Relaxed structures from a DFT study of Sc(cyclo[CCHCHCHCH]) adsorbed on Al/Sc-terminated Al3Sc(111) precovered with 10.3 N per nm²

They can include metastable forms and reference structures, such as a clean host or a free molecule. Learned potentials proposed many of the starting structures, and made any amorphous part.

A slab (Al48C5H4N12Sc17), relaxed in rev-vdW-DF2 with the first 32 atoms held:
86
Lattice="11.5808 0 0 -5.7904 10.0292 0 0 0 25" pbc="T T F"
Sc 0 0 6
Al 2.895 0 6
Sc 5.79 0 6
Al 8.686 0 6
Al -1.448 2.507 6
Al 1.448 2.507 6
Al 4.343 2.507 6
Al 7.238 2.507 6
Sc -2.895 5.015 6
Al 0 5.015 6
Sc 2.895 5.015 6
Al 5.79 5.015 6
Al -4.343 7.522 6
Al -1.448 7.522 6
Al 1.448 7.522 6
Al 4.343 7.522 6
Al 1.448 0.836 8.364
Al 4.343 0.836 8.364
Al 7.238 0.836 8.364
Al 10.133 0.836 8.364
Sc 0 3.343 8.364
Al 2.895 3.343 8.364
Sc 5.79 3.343 8.364
Al 8.686 3.343 8.364
Al -1.448 5.85 8.364
Al 1.448 5.85 8.364
Al 4.343 5.85 8.364
Al 7.238 5.85 8.364
Sc -2.895 8.358 8.364
Al 0 8.358 8.364
Sc 2.895 8.358 8.364
Al 5.79 8.358 8.364
Al -1.361 4.17 10.607
Al -1.378 9.166 10.637
Al 5.764 1.647 10.743
Al 1.533 4.154 10.699
Al 7.156 4.224 10.704
Al -2.895 6.658 10.704
Al -4.333 9.148 10.671
Sc 2.853 1.591 10.804
Al -0.004 1.718 10.752
Al 2.852 6.702 10.755
Al 4.268 9.31 10.794
Sc 8.687 1.824 10.932
Sc 5.746 6.752 10.872
Al 4.398 4.093 11.003
Sc -0.008 6.626 10.991
Al 1.305 9.37 11.26
Sc 8.834 4.596 12.917
Al -2.58 9.656 12.922
N 4.612 3.94 13.023
Al -4.06 7.5 12.985
Sc 0.312 0.07 13.11
Al 1.365 2.635 13.14
N 2.743 1.395 13.197
N -0.019 6.631 13.236
Al 8.839 0.161 13.313
Sc 2.954 5.106 13.302
N 5.81 6.83 13.259
Al 1.607 7.524 13.286
N 1.407 9.337 13.293
N 8.691 2.022 13.371
Al 6.04 5.016 13.373
Al 4.404 2.183 13.476
Al -1.611 7.417 13.765
Al -1.165 2.459 13.967
Al 4.436 7.748 14.039
N 1.557 4.046 14.239
Al 0.106 5.055 14.179
N 4.522 9.552 14.187
Al 7.165 2.571 14.253
N 2.924 6.853 14.317
N 7.321 4.39 14.533
N 5.693 1.583 14.623
N -1.438 4.205 14.585
Sc -0.054 9.649 14.689
Sc -2.752 5.397 15.63
C -1.389 7.588 15.801
H 0.399 6.271 16.28
H -3.425 8.402 16.325
C -0.624 6.592 16.519
C -2.598 7.737 16.583
C -1.343 6.143 17.652
C -2.567 6.869 17.695
H -0.998 5.419 18.388
H -3.331 6.781 18.468

A slab (Al48C5H4N12Sc17), relaxed in rev-vdW-DF2 with the first 32 atoms held:
86
Lattice="11.5808 0 0 -5.7904 10.0292 0 0 0 25" pbc="T T F"
Sc 0 0 6
Al 2.895 0 6
Sc 5.79 0 6
Al 8.686 0 6
Al -1.448 2.507 6
Al 1.448 2.507 6
Al 4.343 2.507 6
Al 7.238 2.507 6
Sc -2.895 5.015 6
Al 0 5.015 6
Sc 2.895 5.015 6
Al 5.79 5.015 6
Al -4.343 7.522 6
Al -1.448 7.522 6
Al 1.448 7.522 6
Al 4.343 7.522 6
Al 1.448 0.836 8.364
Al 4.343 0.836 8.364
Al 7.238 0.836 8.364
Al 10.133 0.836 8.364
Sc 0 3.343 8.364
Al 2.895 3.343 8.364
Sc 5.79 3.343 8.364
Al 8.686 3.343 8.364
Al -1.448 5.85 8.364
Al 1.448 5.85 8.364
Al 4.343 5.85 8.364
Al 7.238 5.85 8.364
Sc -2.895 8.358 8.364
Al 0 8.358 8.364
Sc 2.895 8.358 8.364
Al 5.79 8.358 8.364
Al -4.304 9.192 10.64
Al 1.413 9.211 10.614
Al 5.705 1.798 10.691
Al 1.519 4.129 10.717
Al 7.211 4.199 10.746
Al -2.824 6.628 10.727
Al 2.957 6.651 10.662
Al -1.4 9.182 10.693
Al 4.344 9.207 10.739
Al -0.053 1.618 10.791
Sc 8.56 1.642 10.797
Sc 0.054 6.623 10.84
Sc 2.883 1.619 10.862
Sc 5.847 6.761 10.899
Al -1.375 4.057 11.003
Al 4.309 4.249 11.229
Al 1.539 7.933 12.848
Al -3.936 7.67 12.932
Sc 6.236 0.416 12.971
N -1.391 3.678 13.04
N 0.319 6.53 13.044
Al -2.379 9.752 13.127
Sc 0.698 0.175 13.177
Al 1.295 2.744 13.195
N 4.27 4.303 13.246
Sc 8.637 4.977 13.212
N 2.676 1.452 13.336
Al 10.085 1.749 13.3
N 5.958 6.894 13.262
Al 4.578 8.124 13.272
Al 4.218 2.489 13.512
Sc 2.556 5.517 13.528
N 8.24 1.298 13.606
Al 5.819 5.142 13.712
Al -1.258 7.319 13.759
Al -0.21 4.912 13.862
N 2.931 7.729 14.034
N 4.746 9.902 14.104
N -0.945 9.105 14.198
Al 7.168 2.575 14.428
N 1.349 4.149 14.352
N 7.237 4.347 14.489
N 5.543 1.766 14.568
Al 2.953 9.648 14.625
Sc 5.269 0.201 15.834
C 1.857 9.751 16.274
H 1.11 7.644 16.439
C 1.096 8.665 16.822
H 7.741 1.862 16.999
C 7.313 0.858 17.087
C 0.311 9.127 17.907
C 6.367 0.486 18.074
H -0.359 8.526 18.523
H 5.945 1.134 18.841

A slab (Al48C5H4N12Sc17), relaxed in rev-vdW-DF2 with the first 32 atoms held:
86
Lattice="11.5808 0 0 -5.7904 10.0292 0 0 0 25" pbc="T T F"
Sc 0 0 6
Al 2.895 0 6
Sc 5.79 0 6
Al 8.686 0 6
Al -1.448 2.507 6
Al 1.448 2.507 6
Al 4.343 2.507 6
Al 7.238 2.507 6
Sc -2.895 5.015 6
Al 0 5.015 6
Sc 2.895 5.015 6
Al 5.79 5.015 6
Al -4.343 7.522 6
Al -1.448 7.522 6
Al 1.448 7.522 6
Al 4.343 7.522 6
Al 1.448 0.836 8.364
Al 4.343 0.836 8.364
Al 7.238 0.836 8.364
Al 10.133 0.836 8.364
Sc 0 3.343 8.364
Al 2.895 3.343 8.364
Sc 5.79 3.343 8.364
Al 8.686 3.343 8.364
Al -1.448 5.85 8.364
Al 1.448 5.85 8.364
Al 4.343 5.85 8.364
Al 7.238 5.85 8.364
Sc -2.895 8.358 8.364
Al 0 8.358 8.364
Sc 2.895 8.358 8.364
Al 5.79 8.358 8.364
Al -1.428 4.145 10.585
Sc 2.965 1.634 10.662
Al 5.776 1.637 10.691
Al 1.561 4.114 10.68
Al 7.157 4.251 10.687
Al -2.893 6.685 10.653
Al -4.293 9.222 10.702
Al 2.856 6.705 10.765
Sc 5.766 6.811 10.819
Al -1.432 9.132 10.769
Al 4.161 9.279 10.766
Al 0.005 1.673 10.924
Al 4.421 4.188 10.942
Sc 8.613 1.812 10.972
Sc -0.022 6.57 10.97
Al 1.242 9.307 11.279
N -0.044 1.707 12.901
N 4.698 4.09 12.937
Sc -2.748 4.821 12.874
Al -4.017 7.508 12.959
Al 4.556 2.24 13.118
Sc 5.805 9.694 13.138
Al -2.765 9.888 13.061
Al 1.649 2.384 13.151
N -0.054 6.453 13.174
N 8.534 1.98 13.332
Sc 2.911 5.012 13.277
Al 1.498 7.46 13.346
N 1.231 9.27 13.33
Al 6.027 5.245 13.429
Al 8.638 0.122 13.451
N 5.795 7.092 13.464
Al -1.554 7.49 13.607
Al -1.374 2.518 13.8
Al 7.11 2.729 14.224
N 1.577 3.846 14.209
Al 0.142 4.9 14.162
Al 4.251 7.695 14.287
N 2.781 6.711 14.372
N 4.248 9.495 14.398
N 5.643 1.745 14.534
N 7.334 4.533 14.511
N -1.458 4.167 14.569
Sc -0.247 9.827 14.669
Sc -2.702 5.485 15.592
C -1.365 7.653 15.655
H 0.443 6.371 16.148
H -3.391 8.482 16.187
C -0.577 6.692 16.399
C -2.556 7.834 16.46
C -1.268 6.293 17.567
C -2.495 7.013 17.608
H -0.905 5.599 18.323
H -3.243 6.954 18.398

A slab (Al48C5H4N12Sc17), relaxed in rev-vdW-DF2 with the first 32 atoms held:
86
Lattice="11.5808 0 0 -5.7904 10.0292 0 0 0 25" pbc="T T F"
Sc 0 0 6
Al 2.895 0 6
Sc 5.79 0 6
Al 8.686 0 6
Al -1.448 2.507 6
Al 1.448 2.507 6
Al 4.343 2.507 6
Al 7.238 2.507 6
Sc -2.895 5.015 6
Al 0 5.015 6
Sc 2.895 5.015 6
Al 5.79 5.015 6
Al -4.343 7.522 6
Al -1.448 7.522 6
Al 1.448 7.522 6
Al 4.343 7.522 6
Al 1.448 0.836 8.364
Al 4.343 0.836 8.364
Al 7.238 0.836 8.364
Al 10.133 0.836 8.364
Sc 0 3.343 8.364
Al 2.895 3.343 8.364
Sc 5.79 3.343 8.364
Al 8.686 3.343 8.364
Al -1.448 5.85 8.364
Al 1.448 5.85 8.364
Al 4.343 5.85 8.364
Al 7.238 5.85 8.364
Sc -2.895 8.358 8.364
Al 0 8.358 8.364
Sc 2.895 8.358 8.364
Al 5.79 8.358 8.364
Al -1.361 4.171 10.608
Al -1.377 9.169 10.637
Al 5.764 1.648 10.742
Al 1.532 4.155 10.698
Al 7.155 4.224 10.704
Al -2.895 6.657 10.705
Al -4.334 9.149 10.671
Sc 2.852 1.592 10.803
Al -0.005 1.719 10.752
Al 2.851 6.704 10.756
Al 4.268 9.311 10.794
Sc 8.687 1.824 10.93
Sc 5.745 6.752 10.871
Al 4.396 4.093 11.002
Sc -0.008 6.629 10.991
Al 1.304 9.372 11.261
Sc 8.831 4.593 12.916
Al -2.583 9.658 12.92
N 4.61 3.94 13.023
Al -4.063 7.5 12.983
Sc 0.309 0.072 13.11
Al 1.362 2.636 13.138
N 2.74 1.396 13.199
N -0.02 6.636 13.239
Al 8.84 0.163 13.313
Sc 2.952 5.108 13.3
N 5.808 6.83 13.258
Al 1.607 7.526 13.287
N 1.408 9.339 13.294
N 8.691 2.024 13.374
Al 6.037 5.016 13.37
Al 4.4 2.185 13.48
Al -1.615 7.418 13.764
Al -1.167 2.462 13.975
Al 4.435 7.749 14.039
N 1.554 4.049 14.236
Al 0.102 5.055 14.171
N 4.521 9.553 14.188
Al 7.162 2.571 14.254
N 2.923 6.854 14.318
N 7.317 4.39 14.531
N 5.69 1.583 14.623
N -1.441 4.211 14.589
Sc -0.058 9.649 14.686
Sc -2.763 5.404 15.629
C -1.409 7.598 15.798
H 0.369 6.279 16.304
H -3.45 8.418 16.29
C -0.654 6.608 16.534
C -2.628 7.755 16.564
C -1.387 6.169 17.662
C -2.612 6.897 17.684
H -1.051 5.453 18.41
H -3.385 6.817 18.447

A slab (Al48C5H4N12Sc17), relaxed in rev-vdW-DF2 with the first 32 atoms held:
86
Lattice="11.5808 0 0 -5.7904 10.0292 0 0 0 25" pbc="T T F"
Sc 0 0 6
Al 2.895 0 6
Sc 5.79 0 6
Al 8.686 0 6
Al -1.448 2.507 6
Al 1.448 2.507 6
Al 4.343 2.507 6
Al 7.238 2.507 6
Sc -2.895 5.015 6
Al 0 5.015 6
Sc 2.895 5.015 6
Al 5.79 5.015 6
Al -4.343 7.522 6
Al -1.448 7.522 6
Al 1.448 7.522 6
Al 4.343 7.522 6
Al 1.448 0.836 8.364
Al 4.343 0.836 8.364
Al 7.238 0.836 8.364
Al 10.133 0.836 8.364
Sc 0 3.343 8.364
Al 2.895 3.343 8.364
Sc 5.79 3.343 8.364
Al 8.686 3.343 8.364
Al -1.448 5.85 8.364
Al 1.448 5.85 8.364
Al 4.343 5.85 8.364
Al 7.238 5.85 8.364
Sc -2.895 8.358 8.364
Al 0 8.358 8.364
Sc 2.895 8.358 8.364
Al 5.79 8.358 8.364
Al 7.142 4.25 10.641
Al 5.788 1.659 10.716
Al 1.549 4.133 10.698
Al -1.352 4.153 10.651
Al -2.895 6.703 10.667
Al 2.878 6.691 10.742
Al -1.381 9.133 10.717
Al -4.334 9.192 10.676
Sc 2.966 1.609 10.769
Sc 0.001 6.603 10.843
Sc 5.767 6.779 10.845
Al 4.188 9.282 10.752
Al -0.001 1.676 10.941
Sc 8.634 1.837 10.929
Al 4.415 4.183 11.038
Al 1.284 9.317 11.187
Sc 8.713 4.789 12.809
N -0.022 1.68 12.931
Al -2.754 9.702 12.941
N 4.656 4.101 13.049
N 3.013 1.503 13.061
Al -4.049 7.458 13.065
Sc 5.766 9.655 13.126
Al 1.47 7.466 13.192
N 1.305 9.299 13.208
N 8.549 2.018 13.322
Al 4.628 2.291 13.321
Al 1.549 2.502 13.289
Sc 2.886 5.127 13.304
Al -1.42 7.422 13.323
Al 8.687 0.163 13.411
Al 0.005 4.98 13.379
Al 5.988 5.242 13.542
N 5.74 7.094 13.529
Al -1.359 2.584 13.739
N 1.418 4.066 14.088
Al 7.175 2.711 14.324
Al 4.196 7.739 14.347
N -1.424 4.292 14.36
N 2.692 6.82 14.377
N 4.248 9.535 14.424
N 5.745 1.661 14.617
N 7.335 4.527 14.572
Sc -0.101 9.705 14.607
C -1.159 7.616 15.421
Sc -2.584 5.551 15.469
H 0.532 6.196 15.916
H -3.132 8.603 15.94
C -0.417 6.654 16.206
C -2.331 7.92 16.231
C -1.121 6.361 17.395
C -2.299 7.163 17.419
H -0.795 5.679 18.18
H -3.036 7.195 18.222

A slab (Al48N12Sc16), relaxed in rev-vdW-DF2 with the first 32 atoms held:
76
Lattice="11.5808 0 0 -5.7904 10.0292 0 0 0 25" pbc="T T F"
Sc 0 0 6
Al 2.895 0 6
Sc 5.79 0 6
Al 8.686 0 6
Al -1.448 2.507 6
Al 1.448 2.507 6
Al 4.343 2.507 6
Al 7.238 2.507 6
Sc -2.895 5.015 6
Al 0 5.015 6
Sc 2.895 5.015 6
Al 5.79 5.015 6
Al -4.343 7.522 6
Al -1.448 7.522 6
Al 1.448 7.522 6
Al 4.343 7.522 6
Al 1.448 0.836 8.364
Al 4.343 0.836 8.364
Al 7.238 0.836 8.364
Al 10.133 0.836 8.364
Sc 0 3.343 8.364
Al 2.895 3.343 8.364
Sc 5.79 3.343 8.364
Al 8.686 3.343 8.364
Al -1.448 5.85 8.364
Al 1.448 5.85 8.364
Al 4.343 5.85 8.364
Al 7.238 5.85 8.364
Sc -2.895 8.358 8.364
Al 0 8.358 8.364
Sc 2.895 8.358 8.364
Al 5.79 8.358 8.364
Al 5.761 1.741 10.728
Sc 8.618 1.682 10.658
Al 1.556 4.149 10.691
Al 2.966 6.683 10.675
Al -4.289 9.199 10.668
Al -1.38 9.186 10.657
Al 1.465 9.22 10.738
Al 4.329 9.255 10.718
Al -0.025 1.623 10.813
Al 7.186 4.2 10.756
Al -2.819 6.627 10.761
Sc 0.081 6.61 10.824
Sc 2.922 1.617 10.865
Sc 5.833 6.782 10.924
Al -1.375 4.062 10.989
Al 4.32 4.237 11.327
N -1.453 3.617 13.029
N 0.285 6.423 13.009
Al -3.964 7.675 12.979
Al 1.304 2.749 13.083
Al 1.071 8.093 13.112
Al -2.232 9.781 13.142
Sc 0.777 0.175 13.216
Sc 8.561 4.913 13.21
Al 4.436 8.169 13.173
Sc 6.288 0.691 13.296
N 2.701 1.46 13.331
N 4.181 4.409 13.309
N 5.87 6.984 13.292
Al 9.986 1.726 13.356
Sc 2.404 5.597 13.479
Al -1.361 7.232 13.666
Al 4.055 2.646 13.824
Al 5.747 5.234 13.783
N -0.602 8.959 13.759
Al -0.274 4.835 13.863
N 2.714 7.963 14.043
N 4.756 9.92 14.053
N 8.239 1.391 14.227
N 1.327 4.112 14.297
N 5.471 1.932 14.623
N 7.184 4.489 14.592
Al 3.049 9.709 14.656
Al 7.062 2.73 14.828
